Crystal record: MgCd2Hg2Se5 (C2221)

MgCd2Hg2Se5 was built from MgCd2Hg2Se5 (I-4m2; itself a constructed crystal) by rearranging the Cd and Hg atoms into a pattern of space group C2221.

Method
VASP relaxed the cell in HSE06, with PBE PAW potentials (Mg, Se, Cd, Hg), a 450 eV cutoff, Gaussian smearing of 0.02 eV, 25% exact exchange screened at 0.2 1/Å, and energies, forces and stresses corrected to twice the k-points along each axis by r2SCAN's change. A copy was also relaxed with r2SCAN (VASP).

Computing times, on virtual CPUs of a shared Intel Xeon server
Method | k-points | One run
HSE06 (VASP) | 2×2×2 | 9.9 min on 16 CPUs
r2SCAN (VASP) | 4×4×4 | 3.5 min on 16 CPUs
MGGAC (VASP) | 4×4×4 | 6.8 min on 6 CPUs
B3PW91 (VASP) | 2×2×2 | 5.4 min on 16 CPUs
One run is the wall time to compute the 20-atom cell from scratch, at fixed geometry with those k-points, plus any analysis of its bands, orbitals and charges, which differs between methods. Semilocal runs correct the energies, forces and stresses of HSE06 (VASP) for a coarse k-mesh, and a single run's time leaves them out.

Spin-orbit coupling is left out of the properties listed below, though the crystal holds Hg. The HSE06 k-mesh is coarse, which can put its gap about 0.1 eV off.

Properties
Property | HSE06 | r2SCAN
Band gap (eV) | 1.10 | 0.62
Formation energy (eV/atom) | −0.705 | −0.685
Volume per atom (Å³) | 28.63 | 28.63

In HSE06 the gap is direct in this ordered cell; the valence edge is mainly Se p; the conduction edge is mainly Se s, Hg s and Cd s. Local-orbital PBEsol in the program GPAW disagrees on the band gap, giving 0.13 eV. PBEsol in the program VASP disagrees on the band gap, giving 0.17 eV.

Stability
At 0 K, the machine-learned potential PET-MAD-S 1.6 finds no imaginary vibration in a supercell of 80 atoms.

Structure
data_MgCd2Hg2Se5
_symmetry_space_group_name_H-M 'C2221'
_symmetry_Int_Tables_number 20
_cell_length_a 6.124
_cell_length_b 30.561
_cell_length_c 6.12
_cell_angle_alpha 90
_cell_angle_beta 90
_cell_angle_gamma 90
loop_
_atom_site_label
_atom_site_fract_x
_atom_site_fract_y
_atom_site_fract_z
Mg1 0 0.25 0.75
Se1 0.7518 0 0
Se2 0.248 0.2961 0.0019
Se3 0.2507 0.3981 0.4985
Cd1 0 0.3475 0.25
Hg1 0 0.1532 0.25
Hg2 0 0.551 0.25
Cd2 0 0.0509 0.75